Relaxed structures from a DFT study of these cases:
- a 2-atom W cluster on bare β-Si3N4(0001)
- a single W adatom on bare β-Si3N4(0001)
- a 3-atom W cluster on bare β-Si3N4(0001)
- a 4-atom W cluster on bare β-Si3N4(0001)
- a 5-atom W cluster on bare β-Si3N4(0001)
- a 6-atom W cluster on bare β-Si3N4(0001)

They can include metastable forms and reference structures, such as a clean host or a free molecule. Learned potentials proposed many of the starting structures, and made any amorphous part.

A slab (H18N60Si45W6), relaxed in PBEsol with the first 60 atoms held:
129
Lattice="13.1581 0 0 -6.5791 11.3953 0 0 0 25.8" pbc="T T F"
H 10.907 0.976 2
H 6.859 1.36 2
H 1.971 1.461 2
H 4.328 4.775 2
H 0.28 5.159 2
H 8.55 5.26 2
H -2.251 8.573 2
H 6.859 8.957 2
H 1.971 9.058 2
H 4.547 1.866 2.36
H -0.658 2.726 2.36
H 9.269 3.005 2.36
H -2.032 5.664 2.36
H 5.922 6.525 2.36
H 2.69 6.803 2.36
H 4.547 9.463 2.36
H -0.657 10.323 2.36
H -3.889 10.601 2.36
N 8.772 0 3.197
Si 10.487 0.212 3.197
Si 7.731 1.379 3.197
Si 1.52 2.207 3.197
N -0.204 2.392 3.197
N 4.609 2.426 3.197
N 8.752 2.779 3.197
N 2.193 3.798 3.197
Si 3.908 4.011 3.197
Si 1.152 5.177 3.197
Si 8.099 6.006 3.197
N -1.97 6.225 3.197
N 6.376 6.19 3.197
N 2.173 6.577 3.197
N -4.386 7.597 3.197
Si -2.672 7.809 3.197
Si 7.731 8.975 3.197
Si 1.52 9.804 3.197
N -0.204 9.989 3.197
N 4.609 10.023 3.197
N -4.406 10.375 3.197
N 4.386 0 4.649
N 10.985 1.02 4.649
N 1.97 1.372 4.649
N 6.782 1.406 4.649
Si 5.059 1.591 4.649
Si -1.152 2.42 4.649
Si 9.251 3.586 4.649
N -2.193 3.798 4.649
N 4.406 4.818 4.649
N 0.203 5.205 4.649
N 8.549 5.171 4.649
Si -1.52 5.39 4.649
Si 5.427 6.218 4.649
Si 2.672 7.384 4.649
N 4.386 7.597 4.649
N -2.173 8.617 4.649
N 1.97 8.969 4.649
N 6.782 9.003 4.649
Si 5.059 9.188 4.649
Si -1.152 10.017 4.649
Si -3.908 11.183 4.649
N -4.43 10.342 6.034
N 8.779 0.001 6.119
Si 10.505 0.194 6.099
Si 7.775 1.406 6.056
Si 1.485 2.214 6.112
N -0.239 2.367 6.125
N 4.656 2.465 6.091
N 8.749 2.828 6.114
N 2.218 3.785 6.128
Si 3.917 4.032 6.096
Si 1.167 5.17 6.105
Si 8.068 5.968 6.103
N -1.931 6.214 6.122
N 6.327 6.155 6.147
N 2.187 6.587 6.136
N 8.762 7.559 6.143
Si -2.668 7.791 6.104
Si 7.712 8.934 6.132
Si 1.518 9.809 6.114
N -0.204 10.011 6.076
N 4.66 10.006 6.154
Si -3.949 11.204 7.402
N 4.356 0.072 7.507
N 10.823 1.111 7.503
N 1.953 1.37 7.547
N 6.802 1.38 7.493
Si 5.122 1.635 7.527
N 0.222 4.949 7.518
N -2.218 8.69 7.492
Si -1.191 10.064 7.497
Si -1.2 2.417 7.606
N 4.352 4.788 7.649
N 8.634 5.192 7.574
Si -1.455 5.371 7.587
N 1.932 9.003 7.591
Si 9.236 3.544 7.678
N -2.2 3.823 7.737
Si 5.438 6.233 7.717
Si 2.631 7.407 7.655
N 4.369 7.632 7.744
N 6.88 8.998 7.658
Si 5.139 9.228 7.697
Si 7.893 1.291 8.804
Si 3.736 3.687 8.806
Si 8.04 6.252 8.777
N -1.578 6.477 8.935
N -4.137 10.363 8.89
N -0.282 10.415 8.901
Si 10.36 0.297 9.01
N -0.229 2.088 9.028
N 4.549 2.244 9.049
N 8.778 2.635 9.034
N 1.864 6.631 8.998
N 4.889 10.318 9.028
Si 1.082 5.073 9.065
N 6.445 6.269 9.061
Si -2.483 7.99 9.113
Si 1.282 9.653 9.096
Si 1.5 1.908 9.201
Si 7.838 9.023 9.19
N 2.129 3.646 9.311
N -4.213 7.597 9.258
N 2.12 11.255 9.288
W 3.819 0.279 9.743
W 0.007 7.149 9.809
W 12.574 0.378 9.903
W -1.058 9.452 10.474
W -5.013 10.997 10.625
W -2.596 10.694 11.885

A slab (H18N60Si45W6, net moment 2 μB), relaxed in rev-vdW-DF2 with the first 60 atoms held:
129
Lattice="13.1581 0 0 -6.5791 11.3953 0 0 0 25.8" pbc="T T F"
H 10.907 0.976 2
H 6.859 1.36 2
H 1.971 1.461 2
H 4.328 4.775 2
H 0.28 5.159 2
H 8.55 5.26 2
H -2.251 8.573 2
H 6.859 8.957 2
H 1.971 9.058 2
H 4.547 1.866 2.36
H -0.658 2.726 2.36
H 9.269 3.005 2.36
H -2.032 5.664 2.36
H 5.922 6.525 2.36
H 2.69 6.803 2.36
H 4.547 9.463 2.36
H -0.657 10.323 2.36
H -3.889 10.601 2.36
N 8.772 0 3.197
Si 10.487 0.212 3.197
Si 7.731 1.379 3.197
Si 1.52 2.207 3.197
N -0.204 2.392 3.197
N 4.609 2.426 3.197
N 8.752 2.779 3.197
N 2.193 3.798 3.197
Si 3.908 4.011 3.197
Si 1.152 5.177 3.197
Si 8.099 6.006 3.197
N -1.97 6.225 3.197
N 6.376 6.19 3.197
N 2.173 6.577 3.197
N -4.386 7.597 3.197
Si -2.672 7.809 3.197
Si 7.731 8.975 3.197
Si 1.52 9.804 3.197
N -0.204 9.989 3.197
N 4.609 10.023 3.197
N -4.406 10.375 3.197
N 4.386 0 4.649
N 10.985 1.02 4.649
N 1.97 1.372 4.649
N 6.782 1.406 4.649
Si 5.059 1.591 4.649
Si -1.152 2.42 4.649
Si 9.251 3.586 4.649
N -2.193 3.798 4.649
N 4.406 4.818 4.649
N 0.203 5.205 4.649
N 8.549 5.171 4.649
Si -1.52 5.39 4.649
Si 5.427 6.218 4.649
Si 2.672 7.384 4.649
N 4.386 7.597 4.649
N -2.173 8.617 4.649
N 1.97 8.969 4.649
N 6.782 9.003 4.649
Si 5.059 9.188 4.649
Si -1.152 10.017 4.649
Si -3.908 11.183 4.649
N -4.427 10.35 6.046
N 8.781 -0.001 6.12
Si 10.508 0.196 6.112
Si 7.775 1.405 6.063
Si 1.484 2.209 6.117
N -0.243 2.361 6.131
N 4.658 2.462 6.097
N 8.748 2.832 6.123
N 2.213 3.785 6.126
Si 3.914 4.026 6.098
Si 1.165 5.172 6.11
Si 8.07 5.976 6.105
N -1.926 6.214 6.128
N 2.181 6.592 6.142
N 8.764 7.567 6.141
Si -2.665 7.793 6.113
Si 7.713 8.943 6.136
Si 1.52 9.806 6.122
N -0.204 10.007 6.081
N 6.328 6.155 6.151
N 4.658 10.004 6.156
Si -3.939 11.203 7.424
N 4.366 0.069 7.512
N 10.82 1.099 7.537
N 6.808 1.373 7.508
Si 5.128 1.633 7.536
N 0.227 4.954 7.531
N -2.215 8.681 7.513
Si -1.189 10.057 7.502
N 1.97 1.375 7.552
Si -1.201 2.411 7.621
N 8.637 5.214 7.582
Si -1.454 5.369 7.596
N 1.928 9.007 7.612
Si 9.23 3.566 7.688
N -2.201 3.821 7.74
N 4.352 4.78 7.653
Si 5.434 6.22 7.724
Si 2.627 7.406 7.668
N 4.367 7.619 7.74
N 6.875 9.001 7.667
Si 5.126 9.217 7.699
Si 7.885 1.342 8.836
Si 3.776 3.698 8.849
Si 8.03 6.235 8.817
N -4.12 10.357 8.913
N -0.307 10.36 8.932
N -0.215 2.097 9.032
N -1.588 6.467 8.957
N 1.877 6.618 9.017
N 4.85 10.278 9.041
Si 10.356 0.291 9.066
N 4.578 2.247 9.07
N 8.752 2.695 9.062
Si 1.095 5.056 9.081
N 6.431 6.245 9.08
Si -2.496 7.984 9.137
Si 1.292 9.67 9.127
Si 1.513 1.914 9.203
Si 7.835 9.045 9.199
N 2.155 3.642 9.324
N -4.233 7.6 9.281
N 2.096 11.292 9.305
W 3.853 0.276 9.803
W 12.619 0.321 9.82
W 0.012 7.121 9.83
W -1.039 9.422 10.554
W -5.027 11.025 10.671
W -2.568 10.744 11.956
